Relaxed structures: Fm-3m K2SiF6(111) on P63/mmc MoSe2(0001)

1 cell of K2SiF6(111) on 3 of MoSe2(0001), with [1-10] along [1-100]; the film is strained by +2.6% and +2.6% in the plane and −1.6% along its normal. The learned potential PET-MAD placed the film on the substrate, for up to three pairs of terminations. DFT then relaxed up to 6 Å on each side of the interface, with the rest of the substrate held and the rest of the film rigid, and the same atoms of each slab alone.

The interface (24 F, 8 K, 12 Mo, 24 Se and 4 Si atoms), relaxed in r2SCAN+rVV10:
72
Lattice="0 5.733 0 -4.9649 -2.8665 0 0 0 56" pbc="T T F"
Se -4.96 0.955 7.121
Se -1.65 0.955 7.121
Se -3.305 3.822 7.121
Mo -4.962 -0.956 8.776
Mo -3.307 1.91 8.776
Mo -1.652 4.777 8.776
Se -4.963 0.954 10.425
Se -1.653 0.954 10.425
Se -3.308 3.821 10.425
Se -1.655 -0.956 13.709
Se -3.31 1.911 13.709
Se 0 1.911 13.709
Mo -3.31 -1.911 15.369
Mo -1.655 0.955 15.369
Mo 0 3.822 15.369
Se -1.655 -0.956 17.028
Se -3.31 1.911 17.028
Se 0 1.911 17.028
Se -3.31 -1.911 20.272
Se -1.655 0.955 20.272
Se 0 3.822 20.272
Mo -1.655 -0.956 21.932
Mo -3.31 1.911 21.932
Mo 0 1.911 21.932
Se -3.31 -1.911 23.591
Se -1.655 0.955 23.591
Se 0 3.822 23.591
Se -4.957 -0.945 26.829
Se -1.645 -0.946 26.819
Se -3.303 1.921 26.818
Mo -4.957 0.979 28.477
Mo -1.658 0.96 28.478
Mo -3.291 3.827 28.478
Se -4.957 -0.945 30.113
Se -1.645 -0.945 30.144
Se -3.302 1.921 30.139
K -4.891 -0.898 33.426
F -2.527 0.761 33.361
F -4.639 1.952 33.361
F -2.55 3.184 33.358
Si -3.238 1.967 34.305
F -3.916 0.765 35.309
F -1.855 1.983 35.306
F -3.94 3.158 35.306
K -1.582 -0.899 35.423
K -3.236 1.969 37.751
F -2.969 -0.97 37.857
F -0.948 0.34 37.858
F -0.823 3.669 37.858
Si -1.58 -0.898 38.836
F -2.337 0.268 39.815
F -2.212 3.596 39.814
F -0.191 4.907 39.814
K -4.89 -0.897 39.921
K -1.581 -0.897 42.239
F -4.133 -2.064 42.346
F -4.258 0.34 42.346
F -1.314 1.897 42.346
Si -4.89 -0.898 43.324
F -3.501 -0.826 44.303
F -0.557 0.73 44.303
F -0.682 3.134 44.303
K -3.235 1.97 44.409
K -4.894 -0.899 46.739
F -2.524 0.787 46.891
F -4.626 1.937 46.894
F -2.578 3.182 46.893
Si -3.241 1.968 47.887
F -3.91 0.741 48.837
F -1.843 2 48.835
F -3.966 3.159 48.84
K -1.586 -0.899 48.858

The strained slab of Fm-3m K2SiF6(111) alone (24 F, 8 K and 4 Si atoms), relaxed in r2SCAN+rVV10:
36
Lattice="0 5.733 0 -4.9649 -2.8665 0 0 0 28.8" pbc="T T F"
K -4.886 -0.896 6.64
F -2.52 0.765 6.657
F -4.629 1.955 6.658
F -2.545 3.187 6.656
Si -3.231 1.97 7.604
F -3.91 0.764 8.603
F -1.845 1.985 8.601
F -3.935 3.162 8.602
K -1.575 -0.897 8.736
K -3.228 1.972 11.07
F -2.961 -0.967 11.176
F -0.941 0.343 11.177
F -0.816 3.671 11.177
Si -1.573 -0.895 12.155
F -2.329 0.271 13.134
F -2.204 3.599 13.133
F -0.184 4.91 13.133
K -4.883 -0.894 13.24
K -1.573 -0.894 15.559
F -4.125 -2.062 15.665
F -4.251 0.343 15.666
F -1.306 1.9 15.665
Si -4.883 -0.895 16.643
F -3.494 -0.823 17.622
F -0.549 0.733 17.622
F -0.674 3.137 17.623
K -3.228 1.973 17.728
K -4.887 -0.896 20.059
F -2.516 0.789 20.21
F -4.618 1.939 20.213
F -2.57 3.185 20.212
Si -3.233 1.971 21.206
K -1.579 -0.896 22.178
F -3.902 0.744 22.157
F -1.835 2.002 22.154
F -3.959 3.161 22.159
